Relaxed point defects in Au2In2SeF6 (Fd-3m)

Each is one defect in a periodic cell, named by the atoms that it adds and removes. Nearby atoms may have rearranged, and its site needn't be the most stable one. Unless it was free, the lattice is the bulk crystal's, which may come from another functional.

F in place of one In atom (Au16F49In15Se8, charge -3, atomic moments summing to 0.8 μB), loosely relaxed in r2SCAN:
88
Lattice="0 0 11.3447 0 -11.3447 0 11.3447 0 0" pbc="T T T"
Au 8.523 -2.831 0.02
F 9.954 -7.127 0.596
F 4.216 -1.388 0.592
F 7.037 -7.951 1.329
F 3.386 -4.304 1.337
F 5.107 -9.974 1.373
Se 1.396 -9.94 1.396
F 9.047 -9.934 1.408
F 1.374 -6.239 1.376
Se 7.06 -4.278 1.385
F 10.71 -4.249 1.388
F 1.394 -2.296 1.396
F 7.114 -0.633 1.372
F 4.148 -7.196 2.144
F 9.944 -1.4 2.228
In 5.635 -8.52 2.824
Au 11.318 -8.535 2.816
In 2.824 -5.709 2.83
Au 2.813 -0.033 2.815
Au 8.43 -5.7 2.863
Au 5.645 -2.902 2.855
In 11.31 -2.859 2.851
In 8.483 -0.035 2.851
F 7.042 -10.011 3.396
F 1.341 -4.293 3.401
F 4.142 -9.201 4.139
F 6.451 -7.255 4.101
F 2.132 -7.198 4.147
F 4.086 -4.93 4.127
F 9.945 -10.746 4.229
Se 9.905 -7.112 4.224
Se 4.241 -1.451 4.225
F 0.605 -1.401 4.231
F 9.976 -3.388 4.324
F 7.957 -1.374 4.323
F 7.325 -4.072 4.493
F 1.375 -9.976 5.105
In 2.824 -8.519 5.632
Au 8.43 -8.479 5.645
Au 11.322 -5.706 5.639
Au 2.872 -2.918 5.645
Au 5.635 -0.013 5.636
In 11.289 -0.056 5.696
In 8.37 -2.971 5.779
F 9.879 -1.467 6.272
F 4.094 -7.233 6.415
F 3.387 -10.011 7.038
F 1.335 -7.948 7.04
Se 7.055 -9.955 7.073
F 10.707 -9.955 7.096
Se 1.379 -4.283 7.072
F 7.048 -4.284 7.07
F 9.47 -4.196 7.146
F 7.129 -1.868 7.133
F 1.386 -0.64 7.099
F 7.342 -6.863 7.279
F 4.459 -4.03 7.295
F 9.986 -7.007 7.96
F 4.317 -1.373 7.952
Au 5.64 -8.488 8.449
Au 2.873 -5.705 8.428
In 8.373 -5.56 8.378
In 5.772 -2.972 8.372
Au 8.52 -11.333 8.506
In 11.311 -8.489 8.482
Au 0.019 -2.824 8.519
In 2.851 -0.032 8.486
F 1.399 -9.941 9.045
F 7.136 -4.199 9.481
F 9.93 -9.114 9.927
Se 4.246 -7.106 9.901
F 9.881 -5.067 9.883
F 6.271 -1.468 9.874
F 2.225 -1.405 9.94
Se 9.948 -1.401 9.945
F 4.216 -10.752 9.957
F 0.605 -7.124 9.953
F 7.959 -7.011 9.977
F 4.316 -3.39 9.967
F 7.115 -9.974 10.709
F 1.387 -4.248 10.706
Au -0.001 -11.333 11.342
Au 2.822 -8.528 11.313
In 8.482 -8.493 11.307
Au 5.638 -5.704 11.333
In 11.291 -5.651 11.29
In 2.851 -2.86 11.311
In 5.697 -0.058 11.287

F in place of one In atom (Au16F49In15Se8, charge +1, atomic moments summing to 0.8 μB), loosely relaxed in r2SCAN:
88
Lattice="0 0 11.3447 0 -11.3447 0 11.3447 0 0" pbc="T T T"
Au 0.031 -11.306 0.055
In 5.649 -11.304 0.069
Au 2.815 -8.598 0.138
In 8.422 -8.462 0.06
F 4.3 -1.476 0.631
F 9.88 -7.034 0.65
Se 7.044 -4.147 1.146
F 1.265 -2.412 1.169
F 10.713 -4.281 1.293
F 9.108 -9.896 1.433
F 6.951 -7.958 1.41
F 1.454 -6.184 1.373
F 3.449 -4.204 1.394
F 5.102 -9.936 1.526
F 7.061 -0.659 1.479
Se 1.427 -10.024 1.577
F 4.29 -7.042 2.246
F 9.869 -1.424 2.209
In 8.496 -11.298 2.845
In 11.278 -2.854 2.775
Au 2.96 -0.281 2.786
Au 0.022 -8.466 2.901
In 2.867 -5.629 2.866
Au 8.206 -5.431 2.905
In 5.537 -8.492 3.149
Au 6.229 -3.543 3.307
F 1.359 -4.214 3.386
F 7.065 -9.959 3.514
F 3.706 -9.359 3.79
F 6.939 -7.235 3.954
F 4.232 -4.899 4.127
F 0.601 -1.404 4.145
Se 9.917 -6.916 4.16
F 9.866 -3.395 4.25
Se 4.458 -1.653 4.193
F 9.928 -10.676 4.259
F 2.188 -7.008 4.289
F 7.967 -1.34 4.306
F 1.474 -9.862 5.085
F 4.965 -7.994 5.292
F 6.746 -3.625 5.397
In 0.099 -11.296 5.589
Au 8.367 -8.301 5.59
Au 0.011 -5.595 5.633
Au 5.708 -0.069 5.596
In 2.981 -8.392 5.669
Au 3.094 -3.055 5.66
In 8.545 -2.723 5.791
F 10.061 -1.379 6.274
F 10.663 -9.955 7.021
Se 7.012 -9.842 7.013
F 3.468 -6.628 6.985
F 7.373 -6.509 7.022
Se 1.38 -4.156 7.046
F 1.485 -0.609 7.029
F 3.469 -9.891 7.091
F 1.334 -8.01 7.05
F 9.18 -4.212 7.095
F 4.76 -4.155 7.385
F 7.348 -2.043 7.4
F 9.975 -7.129 7.868
F 4.344 -1.319 7.901
Au 5.597 -8.421 8.429
In 8.507 -5.703 8.448
In 2.877 -11.323 8.475
Au 8.487 -11.182 8.458
In 11.305 -8.594 8.485
In 5.731 -2.824 8.494
Au 0.021 -2.75 8.505
Au 2.751 -5.638 8.585
F 1.383 -9.996 9.107
F 7.152 -4.259 9.145
F 0.66 -7.14 9.878
F 9.999 -5.095 9.852
F 2.277 -1.466 9.862
Se 9.974 -1.266 9.869
F 4.203 -10.728 9.999
F 9.903 -9.034 9.991
Se 4.206 -7.191 10.018
F 7.897 -7.032 9.983
F 4.305 -3.478 9.966
F 6.241 -1.391 9.976
F 1.788 -4.635 10.354
F 7.104 -9.963 10.727
Au 8.522 -2.668 11.227
In 0.022 -5.737 11.285
Au 5.616 -5.711 11.314
In 2.875 -2.853 11.293

Se in place of one F atom (Au16F47In16Se9, charge -1), loosely relaxed in r2SCAN:
88
Lattice="0 0 11.3447 0 -11.3447 0 11.3447 0 0" pbc="T T T"
Au 2.689 -8.515 0.008
In 0.026 -5.663 0.001
F 4.414 -1.622 0.458
F 9.956 -7.064 0.583
Se 1.145 -9.923 1.422
Se 4.557 -9.937 1.401
F 9.093 -9.927 1.419
F 1.431 -6.256 1.434
F 3.403 -4.257 1.415
Se 7.052 -4.253 1.413
F 10.769 -4.249 1.419
F 1.439 -2.249 1.407
F 7.285 -0.712 1.375
F 7.279 -7.8 1.459
F 9.96 -1.439 2.257
F 4.399 -6.902 2.366
Au 2.694 -11.336 2.829
In 0.032 -2.838 2.84
Au 5.635 -2.817 2.839
In 8.556 -0.008 2.848
Au 11.191 -8.468 2.878
In 5.828 -8.444 2.897
In 2.851 -5.66 2.861
Au 8.488 -5.609 2.857
F 1.411 -4.272 3.447
F 7.275 -9.885 3.545
F 2.224 -7.12 4.223
Se 4.188 -1.41 4.24
F 9.955 -10.761 4.283
F 6.379 -7.032 4.31
Se 9.86 -7.03 4.31
F 4.212 -5.034 4.33
F 9.944 -3.427 4.259
F 0.586 -1.462 4.305
F 7.922 -1.424 4.26
F 4.403 -8.976 4.44
F 1.431 -9.912 5.087
F 7.084 -4.24 5.094
In 2.853 -8.485 5.68
Au 8.489 -8.486 5.735
In 5.665 -5.66 5.686
Au 11.336 -5.652 5.693
Au 2.825 -2.842 5.671
In 8.519 -2.834 5.67
In 0.027 0.001 5.682
Au 5.634 -0.004 5.653
F 4.211 -7.014 6.309
F 9.937 -1.417 6.265
F 3.404 -9.929 7.085
Se 7.051 -9.928 7.096
F 10.77 -9.925 7.097
F 1.414 -7.897 7.069
F 7.085 -6.253 7.105
Se 1.421 -4.252 7.094
F 5.045 -4.266 7.079
F 9.098 -4.253 7.093
F 7.076 -2.262 7.068
F 1.412 -0.61 7.108
F 9.944 -7.085 7.918
F 4.199 -1.508 7.86
Au 8.492 -0.025 8.449
In 0.035 -8.502 8.505
Au 5.63 -8.503 8.531
Au 2.825 -5.671 8.502
In 8.518 -5.676 8.511
In 5.649 -2.87 8.476
Au 11.339 -2.854 8.489
In 2.854 -0.025 8.495
F 1.442 -9.936 9.094
F 7.074 -4.279 9.082
F 4.42 -10.89 9.719
F 4.2 -3.483 9.84
F 6.381 -1.503 9.848
F 9.962 -9.089 9.902
Se 4.183 -7.098 9.939
F 7.923 -7.087 9.92
F 0.587 -7.038 9.882
F 9.937 -5.079 9.927
Se 9.866 -1.481 9.869
F 2.227 -1.38 9.963
F 7.285 -9.972 10.632
F 1.41 -4.235 10.734
In 8.557 -8.5 11.335
Au 5.633 -5.692 11.34
Au 8.491 -2.897 11.321
In 2.852 -2.849 11.318
In 5.848 -0.087 11.26
Au 11.196 -0.037 11.306

Se in place of one Au atom (Au15F48In16Se9, charge +1), loosely relaxed in r2SCAN:
88
Lattice="0 0 11.3447 0 -11.3447 0 11.3447 0 0" pbc="T T T"
In 8.513 -8.504 0.024
Au 5.738 -5.601 0.005
In 2.86 -2.845 0.018
Se 10.944 -0.343 0.388
F 9.949 -7.084 0.576
F 4.304 -1.434 0.57
Se 1.413 -9.968 1.267
F 7.005 -7.861 1.337
F 5.069 -9.913 1.359
F 1.413 -6.274 1.394
F 3.481 -4.318 1.377
Se 7.193 -4.157 1.37
F 10.761 -4.187 1.356
F 7.146 -0.573 1.383
F 1.593 -2.372 1.606
F 8.937 -9.722 1.668
F 4.205 -7.102 2.167
F 9.693 -1.6 2.507
Au 0.019 -8.574 2.725
Au 2.804 -0.015 2.729
In 5.639 -8.482 2.79
In 2.827 -5.673 2.827
Au 8.568 -5.642 2.789
Au 5.72 -2.786 2.808
In 8.423 -11.318 2.927
In 11.339 -2.865 2.87
F 6.927 -9.969 3.48
F 1.355 -4.344 3.46
F 9.948 -10.74 4.233
F 4.223 -9.096 4.21
F 2.241 -7.115 4.229
F 6.268 -7.06 4.19
Se 9.956 -7.134 4.183
F 4.273 -5.077 4.216
F 0.606 -1.378 4.203
Se 4.228 -1.397 4.209
F 9.997 -3.489 4.359
F 7.84 -1.335 4.411
F 1.434 -9.924 5.044
F 7.119 -4.254 5.06
Au 8.499 -8.511 5.611
In 5.688 -5.667 5.643
Au 2.834 -2.847 5.614
In 0.018 -11.336 5.654
Au 5.605 -11.335 5.675
In 2.845 -8.51 5.672
Au 0.004 -5.741 5.655
In 8.525 -2.839 5.685
F 4.277 -7.094 6.238
F 9.962 -1.418 6.273
Se 7.035 -9.879 7.042
Se 1.469 -4.317 7.031
F 3.402 -9.903 7.139
F 10.761 -9.905 7.059
F 1.453 -7.943 7.135
F 7.108 -6.251 7.069
F 5.104 -4.243 7.064
F 9.133 -4.232 7.126
F 7.123 -2.224 7.118
F 1.435 -0.595 7.071
F 9.913 -7.115 7.922
F 4.216 -1.44 7.933
Au 8.529 -11.244 8.432
Au 0.105 -2.845 8.443
Au 5.68 -8.469 8.527
In 11.342 -8.519 8.518
Au 2.873 -5.674 8.51
In 8.511 -5.675 8.507
In 5.674 -2.833 8.496
In 2.818 -0.006 8.531
F 7.13 -4.216 9.114
F 1.29 -10.05 9.155
Se 10.018 -1.34 9.74
F 4.276 -10.751 9.906
F 0.601 -7.074 9.905
F 7.939 -7.09 9.935
F 9.928 -5.038 9.919
F 4.249 -3.421 9.909
F 6.315 -1.417 9.907
F 9.965 -9.126 9.984
Se 4.292 -7.039 9.958
F 2.217 -1.363 10.018
F 7.172 -9.974 10.732
F 1.409 -4.214 10.733
Au 2.817 -8.526 11.233
In 5.7 -11.342 11.321
In 0.008 -5.655 11.324
Au 8.631 -2.706 11.278

Se in place of one Au atom (Au15F48In16Se9, charge -1), loosely relaxed in r2SCAN:
88
Lattice="0 0 11.3447 0 -11.3447 0 11.3447 0 0" pbc="T T T"
Au 2.859 -8.483 0.034
In 2.76 -2.753 0.049
Se 10.484 -11.084 0.268
F 10.105 -7.215 0.539
F 4.25 -1.404 0.608
F 7.024 -7.948 1.132
F 1.566 -6.231 1.318
F 7.15 -0.636 1.328
F 5.08 -9.953 1.376
F 10.778 -4.403 1.431
F 3.432 -4.167 1.44
F 1.291 -2.24 1.434
Se 1.453 -9.806 1.533
Se 7.048 -4.36 1.46
F 8.938 -9.287 2.062
F 4.394 -7.14 2.258
F 9.726 -1.89 2.335
In 8.745 -0.005 2.592
In 5.893 -8.58 2.758
In 2.966 -5.72 2.778
Au 2.86 -11.307 2.857
Au 8.548 -5.713 2.851
In 11.335 -3.02 2.903
Au 5.712 -2.852 2.851
Au 0.186 -8.353 2.993
F 7.015 -10.212 3.392
F 1.497 -4.351 3.428
F 10.091 -10.802 4.137
F 4.394 -9.084 4.195
F 6.362 -7.126 4.213
F 4.353 -5.075 4.217
F 0.614 -1.51 4.22
Se 4.257 -1.456 4.227
F 2.384 -7.007 4.319
Se 10.012 -7.003 4.333
F 8.028 -1.295 4.26
F 9.979 -3.522 4.439
F 1.56 -10.024 5.106
F 7.139 -4.258 5.067
In 2.958 -8.556 5.601
Au 8.55 -8.492 5.626
In 5.749 -5.711 5.633
In 0.063 -0.05 5.615
Au 5.633 -0.003 5.628
Au 2.834 -2.816 5.696
In 8.473 -2.755 5.678
Au 0.034 -5.557 5.788
F 4.347 -7.125 6.26
F 9.981 -1.422 6.298
F 10.78 -9.912 6.945
Se 7.047 -9.875 6.987
F 1.496 -7.908 6.976
F 5.046 -4.307 7.027
F 6.941 -2.26 7.031
F 3.438 -9.896 7.149
F 7.138 -6.277 7.084
F 1.401 -0.599 7.135
Se 1.411 -4.124 7.216
F 8.991 -4.138 7.211
F 9.967 -6.918 7.816
F 4.127 -1.419 7.957
In 0 -8.433 8.317
Au 8.346 -0.032 8.375
Au 5.709 -8.485 8.491
Au 2.838 -5.641 8.521
In 5.548 -2.876 8.47
In 2.776 -11.281 8.569
In 8.47 -5.673 8.592
Au 11.279 -2.718 8.625
F 1.32 -9.886 9.09
F 6.932 -4.325 9.085
F 9.761 -9.016 9.472
F 0.621 -7.101 9.815
F 4.262 -10.731 9.924
Se 4.254 -7.108 9.888
F 9.975 -5.052 9.925
F 4.118 -3.377 9.922
F 6.174 -1.465 9.882
Se 9.615 -1.438 9.903
F 8.033 -7.101 10.045
F 2.123 -1.249 10.074
F 7.158 -10.018 10.709
F 1.399 -4.205 10.741
In 8.755 -8.757 11.343
In 0.066 -5.727 11.292
Au 5.631 -5.715 11.341
Au 8.345 -2.966 11.307
In 5.692 -0.018 11.321

Se in place of one Au atom (Au15F48In16Se9, charge +2, atomic moments summing to 0.7 μB), loosely relaxed in r2SCAN:
88
Lattice="0 0 11.3447 0 -11.3447 0 11.3447 0 0" pbc="T T T"
In 8.489 -8.487 0.02
Au 5.737 -5.592 0.001
In 2.835 -2.835 0.012
Se 11.03 -0.111 0.314
F 9.954 -7.104 0.587
F 4.249 -1.4 0.588
Se 1.513 -9.905 1.272
F 5.056 -9.933 1.397
F 7.028 -7.881 1.383
F 1.415 -6.293 1.405
F 3.435 -4.265 1.41
Se 7.176 -4.174 1.389
F 10.757 -4.216 1.377
F 7.131 -0.59 1.386
F 1.413 -2.258 1.46
F 8.993 -9.832 1.558
F 4.219 -7.11 2.172
F 9.754 -1.565 2.42
Au 0.019 -8.6 2.718
Au 2.808 -0.032 2.743
In 5.642 -8.495 2.818
In 2.84 -5.684 2.828
Au 8.565 -5.658 2.792
Au 5.704 -2.791 2.814
In 11.328 -2.883 2.886
In 8.43 -0.001 2.917
F 1.4 -4.304 3.442
F 6.985 -9.952 3.473
F 9.953 -10.741 4.217
F 4.207 -9.125 4.21
Se 9.962 -7.156 4.176
F 2.228 -7.133 4.214
F 6.273 -7.078 4.22
F 4.274 -5.079 4.222
F 0.609 -1.379 4.198
Se 4.226 -1.4 4.233
F 9.974 -3.483 4.358
F 7.852 -1.372 4.381
F 1.426 -9.925 5.027
F 7.11 -4.251 5.064
Au 8.518 -8.534 5.622
Au 11.336 -5.749 5.638
Au 2.824 -2.849 5.626
In 0.013 -11.339 5.653
Au 5.623 -11.343 5.678
In 2.838 -8.513 5.675
In 5.686 -5.669 5.655
In 8.514 -2.843 5.705
F 4.267 -7.096 6.239
F 9.946 -1.408 6.28
Se 1.449 -4.326 7.02
F 3.41 -9.909 7.13
Se 7.066 -9.915 7.06
F 10.753 -9.922 7.075
F 1.441 -7.941 7.127
F 7.117 -6.258 7.068
F 5.099 -4.24 7.071
F 9.146 -4.227 7.139
F 7.125 -2.209 7.139
F 1.429 -0.595 7.073
F 9.902 -7.124 7.926
F 4.212 -1.444 7.931
Au 0.106 -2.832 8.432
Au 8.557 -11.262 8.479
Au 5.697 -8.479 8.512
In 11.338 -8.518 8.517
Au 2.863 -5.665 8.496
In 8.512 -5.671 8.511
In 5.67 -2.833 8.508
In 2.819 -0.004 8.525
F 7.121 -4.222 9.122
F 1.311 -10.027 9.161
Se 10.013 -1.394 9.785
F 4.267 -10.749 9.912
F 0.608 -7.091 9.917
F 7.918 -7.078 9.938
Se 4.319 -7.011 9.92
F 9.933 -5.044 9.925
F 4.243 -3.411 9.927
F 6.312 -1.418 9.922
F 9.959 -9.133 9.994
F 2.181 -1.35 10.015
F 7.141 -9.957 10.731
F 1.404 -4.224 10.727
Au 2.88 -8.497 11.198
In 0.01 -5.667 11.331
Au 8.628 -2.729 11.317
In 5.688 0.001 11.33

Se in place of one In atom (Au16F48In15Se9, charge +1), relaxed in r2SCAN:
88
Lattice="0 0 11.3447 0 -11.3447 0 11.3447 0 0" pbc="T T T"
Au 2.85 -8.499 0.025
In 8.515 -8.508 0.003
In 0.002 -5.669 -0.001
Au 5.671 -5.674 0.002
In 2.834 -2.83 0
F 9.92 -7.079 0.59
F 4.263 -1.424 0.586
Se 1.419 -9.924 1.418
F 5.085 -9.918 1.423
F 9.108 -9.916 1.429
F 7.102 -7.9 1.442
F 1.427 -6.26 1.423
Se 7.091 -4.256 1.414
F 10.755 -4.259 1.426
F 3.443 -4.241 1.439
F 1.425 -2.238 1.425
F 7.088 -0.587 1.424
F 9.917 -1.426 2.237
F 4.326 -7.016 2.329
Au 2.849 -11.32 2.845
In 5.687 -8.511 2.834
In 2.833 -5.653 2.833
Au 8.527 -5.673 2.821
In 0 -2.832 2.832
Au 5.672 -2.815 2.816
In 8.513 0.001 2.833
Au 0.033 -8.494 2.85
F 7.101 -9.905 3.442
F 1.438 -4.242 3.442
F 9.906 -3.444 4.243
F 7.903 -1.439 4.243
F 9.917 -10.755 4.262
F 4.321 -9.016 4.323
Se 9.934 -7.091 4.256
F 2.329 -7.012 4.33
F 0.587 -1.426 4.261
Se 4.253 -1.412 4.255
F 6.263 -6.99 4.355
F 4.359 -5.079 4.357
F 1.425 -9.92 5.084
F 6.986 -4.361 5.083
Au 5.672 -11.342 5.673
In 2.832 -8.51 5.69
Au 8.528 -8.525 5.672
Au 0.004 -5.674 5.671
Se 5.672 -5.674 5.673
Au 2.818 -2.819 5.669
In 8.514 -2.832 5.655
In -0.001 0.001 5.674
F 4.352 -6.993 6.264
F 9.919 -1.424 6.263
F 6.989 -6.262 6.991
F 5.084 -4.354 6.985
F 9.016 -4.332 7.012
F 7.021 -2.331 7.018
F 3.441 -9.906 7.101
Se 7.095 -9.931 7.089
F 10.755 -9.918 7.085
F 1.437 -7.902 7.103
Se 1.414 -4.256 7.09
F 1.426 -0.59 7.084
F 9.907 -7.101 7.902
F 4.243 -1.441 7.901
In -0.001 -8.512 8.514
Au 5.673 -8.53 8.529
Au 2.821 -5.673 8.526
In 8.515 -5.689 8.513
Au 11.315 -2.851 8.493
In 5.657 -2.832 8.512
In 2.832 -0.001 8.511
Au 8.496 -0.025 8.497
F 7.018 -4.328 9.015
F 1.426 -9.919 9.106
F 4.261 -10.758 9.917
F 9.919 -9.106 9.921
F 0.589 -7.081 9.917
Se 4.252 -7.09 9.934
F 7.904 -7.1 9.907
F 9.92 -5.08 9.921
F 4.245 -3.442 9.906
F 2.237 -1.427 9.917
F 6.265 -1.423 9.917
Se 9.917 -1.426 9.921
F 7.09 -9.916 10.758
F 1.429 -4.259 10.754
In 5.676 -11.342 11.342
Au 8.491 -2.85 11.318
Au 11.342 -0.003 11.341

Au in place of one F atom (Au17F47In16Se8, charge +2), loosely relaxed in r2SCAN:
88
Lattice="0 0 11.3447 0 -11.3447 0 11.3447 0 0" pbc="T T T"
In 0.003 -5.692 0.026
Au 5.695 -5.666 0.022
F 9.933 -7.103 0.608
F 4.294 -1.509 0.572
Se 1.286 -9.93 1.415
Au 4.04 -9.924 1.421
F 9.1 -9.933 1.411
F 7.074 -7.925 1.4
F 1.467 -6.304 1.405
F 3.437 -4.259 1.412
Se 7.118 -4.254 1.418
F 10.766 -4.254 1.417
F 1.473 -2.208 1.433
F 7.065 -0.586 1.437
F 9.933 -1.412 2.225
F 4.304 -6.992 2.261
Au 8.516 -5.658 2.845
Au 5.692 -2.855 2.819
In 0.007 -2.818 2.808
In 8.514 -0.005 2.834
In 5.704 -8.461 2.884
Au 11.291 -8.477 2.867
In 2.84 -5.639 2.867
Au 2.778 -0.165 3.01
F 7.073 -9.945 3.419
F 1.421 -4.222 3.438
F 0.711 -1.281 4.116
F 9.934 -10.737 4.241
F 2.251 -7.123 4.221
F 6.308 -7.063 4.282
Se 9.909 -7.055 4.289
F 4.244 -5.045 4.3
F 9.996 -3.4 4.272
Se 4.348 -1.504 4.337
F 7.924 -1.424 4.254
F 4.304 -9.083 4.353
F 1.467 -9.939 5.04
F 7.103 -4.241 5.078
In 0.004 -11.318 5.653
Au 5.695 -11.322 5.678
In 2.84 -8.476 5.706
Au 8.516 -8.5 5.688
Au 0.028 -5.671 5.673
In 5.689 -5.655 5.689
Au 2.803 -2.827 5.669
In 8.538 -2.839 5.671
F 9.991 -1.435 6.234
F 4.244 -7.043 6.299
F 3.437 -9.931 7.086
Se 7.116 -9.927 7.09
F 10.767 -9.928 7.09
F 1.421 -7.906 7.122
F 7.104 -6.266 7.103
Se 1.427 -4.259 7.086
F 5.052 -4.255 7.089
F 9.136 -4.257 7.087
F 7.105 -2.244 7.073
F 1.419 -0.602 7.056
F 9.996 -7.072 7.945
F 4.252 -1.461 7.88
In 0.007 -8.536 8.526
Au 5.692 -8.524 8.49
Au 2.803 -5.673 8.518
In 8.538 -5.673 8.505
In 5.692 -2.856 8.488
Au 0.025 -2.843 8.502
In 2.84 -0.035 8.472
Au 8.512 -0.013 8.492
F 1.474 -9.911 9.136
F 7.104 -4.272 9.1
F 4.295 -10.772 9.836
Se 4.348 -7.007 9.84
F 9.933 -9.119 9.933
F 7.924 -7.09 9.92
F 9.991 -5.11 9.908
F 4.252 -3.464 9.884
Se 9.907 -1.457 9.89
F 2.247 -1.401 9.943
F 6.307 -1.448 9.897
F 0.71 -7.228 10.064
F 1.418 -4.288 10.743
F 7.064 -9.907 10.76
Au 2.777 -8.333 11.178
In 8.513 -8.51 11.339
In 2.839 -2.872 11.309
Au 8.513 -2.854 11.332
In 5.702 -0.051 11.294
Au 11.296 -0.039 11.304

Au in place of one F atom (Au17F47In16Se8, charge +1, atomic moments summing to 0.8 μB), loosely relaxed in r2SCAN:
88
Lattice="0 0 11.3447 0 -11.3447 0 11.3447 0 0" pbc="T T T"
In 0.002 -5.667 0.007
Au 5.693 -5.655 0.004
F 9.953 -7.092 0.6
F 4.302 -1.516 0.571
Se 1.303 -9.931 1.413
Au 4.025 -9.926 1.419
F 9.134 -9.932 1.412
F 7.143 -7.897 1.414
F 1.446 -6.284 1.405
F 3.428 -4.257 1.414
Se 7.111 -4.254 1.418
F 10.762 -4.254 1.417
F 1.449 -2.225 1.43
F 7.138 -0.613 1.421
F 9.955 -1.418 2.231
F 4.311 -6.986 2.262
In 5.721 -8.5 2.844
Au 8.517 -5.655 2.842
Au 5.69 -2.858 2.833
In 0.005 -2.842 2.828
In 8.541 -0.005 2.837
Au 11.3 -8.481 2.864
In 2.845 -5.651 2.858
Au 2.721 -0.184 3.025
F 7.143 -9.93 3.447
F 1.423 -4.242 3.439
F 2.246 -7.125 4.219
F 0.659 -1.334 4.17
F 9.953 -10.744 4.252
F 6.293 -7.086 4.259
Se 9.906 -7.066 4.277
F 4.238 -5.051 4.3
F 9.974 -3.412 4.278
Se 4.323 -1.497 4.332
F 7.936 -1.424 4.255
F 4.311 -9.081 4.359
F 1.446 -9.939 5.061
F 7.106 -4.256 5.073
In 0.002 -11.338 5.677
Au 5.692 -11.34 5.689
In 2.845 -8.486 5.694
Au 8.518 -8.503 5.689
Au 0.009 -5.678 5.667
In 5.689 -5.674 5.67
Au 2.828 -2.859 5.696
In 8.519 -2.842 5.674
F 9.97 -1.442 6.246
F 4.238 -7.044 6.294
F 3.427 -9.93 7.088
Se 7.11 -9.925 7.092
F 10.762 -9.927 7.091
F 1.422 -7.905 7.102
F 7.106 -6.271 7.088
Se 1.397 -4.26 7.087
F 5.103 -4.255 7.09
F 9.12 -4.259 7.085
F 7.107 -2.24 7.089
F 1.42 -0.604 7.077
F 9.974 -7.066 7.932
F 4.244 -1.461 7.886
In 0.004 -8.516 8.503
Au 5.688 -8.512 8.487
In 8.519 -5.67 8.503
Au 2.828 -5.649 8.485
Au 0.001 -2.841 8.502
In 5.691 -2.835 8.509
In 2.844 -0.025 8.485
Au 8.517 -0.011 8.486
F 1.449 -9.914 9.119
F 7.108 -4.255 9.104
F 4.303 -10.773 9.829
Se 4.323 -7.011 9.848
F 9.954 -9.113 9.926
F 7.936 -7.09 9.92
F 9.97 -5.099 9.902
F 4.243 -3.459 9.883
F 2.241 -1.395 9.949
F 6.291 -1.423 9.922
Se 9.905 -1.449 9.897
F 0.659 -7.174 10.01
F 7.138 -9.923 10.732
F 1.42 -4.268 10.74
Au 2.721 -8.319 11.159
In 8.541 -8.508 11.339
In 2.843 -2.859 11.319
Au 8.516 -2.858 11.334
In 5.719 -0.01 11.335
Au 11.3 -0.037 11.307

Au in place of one In atom (Au17F48In15Se8, charge -2), relaxed in r2SCAN:
88
Lattice="0 0 11.3447 0 -11.3447 0 11.3447 0 0" pbc="T T T"
In 8.516 -8.513 0.002
In 0.002 -5.67 -0.001
Au 8.506 -2.834 0.014
Au 0.004 0.001 0.001
F 9.962 -7.115 0.598
F 4.232 -1.388 0.594
F 7.054 -7.96 1.347
F 3.382 -4.298 1.339
Se 1.422 -9.928 1.413
F 5.048 -9.944 1.393
F 9.119 -9.931 1.414
F 1.397 -6.302 1.394
Se 7.087 -4.258 1.426
F 10.746 -4.222 1.38
F 1.416 -2.226 1.411
F 7.117 -0.596 1.386
F 4.193 -7.151 2.182
F 9.927 -1.413 2.223
In 8.514 -11.343 2.832
In 5.638 -8.533 2.809
Au 11.335 -8.513 2.827
In 2.806 -5.708 2.808
In 0 -2.826 2.826
Au 2.838 -0.013 2.828
Au 8.488 -5.675 2.864
Au 5.669 -2.863 2.868
F 7.052 -9.997 3.384
F 1.337 -4.296 3.379
F 6.455 -7.253 4.09
F 4.071 -4.878 4.091
F 9.961 -10.747 4.229
F 4.196 -9.161 4.193
F 2.18 -7.156 4.19
F 0.598 -1.38 4.223
Se 9.933 -7.093 4.255
F 10.006 -3.377 4.295
Se 4.248 -1.417 4.259
F 7.964 -1.338 4.3
F 7.269 -4.085 4.879
F 1.393 -9.954 5.039
In 2.803 -8.542 5.633
Au 8.488 -8.484 5.671
Au 5.669 -5.683 5.684
Au 11.342 -5.669 5.673
Au 2.858 -2.859 5.673
In 8.539 -2.808 5.71
In -0.001 -0.004 5.675
Au 5.673 -0.003 5.672
F 9.948 -1.396 6.306
F 4.068 -7.27 6.478
F 3.379 -10.011 7.044
F 1.337 -7.967 7.046
F 10.745 -9.963 7.121
Se 7.09 -9.926 7.083
Se 1.419 -4.252 7.086
F 1.381 -0.601 7.121
F 9.167 -4.187 7.158
F 4.888 -4.076 7.24
F 7.156 -2.18 7.156
F 7.282 -6.473 7.259
F 10.008 -7.047 7.966
F 4.293 -1.345 7.961
Au 8.511 -11.329 8.511
In 0.001 -8.516 8.517
Au 5.675 -8.48 8.478
Au 2.86 -5.667 8.481
In 8.543 -5.633 8.54
Au 0.012 -2.833 8.516
In 5.707 -2.808 8.533
In 2.829 -0.002 8.515
F 1.416 -9.931 9.12
F 7.146 -4.197 9.16
F 9.931 -9.119 9.933
Se 4.251 -7.088 9.918
F 2.225 -1.413 9.933
F 6.301 -1.396 9.946
Se 9.93 -1.41 9.932
F 4.228 -10.747 9.959
F 0.6 -7.116 9.96
F 7.966 -7.045 10.007
F 9.949 -5.037 9.953
F 4.293 -3.384 9.994
F 7.12 -9.959 10.748
F 1.388 -4.228 10.744
Au 2.836 -8.508 11.327
Au 5.671 -5.671 11.342
In 2.832 -2.831 11.342
In 5.674 0.001 11.343
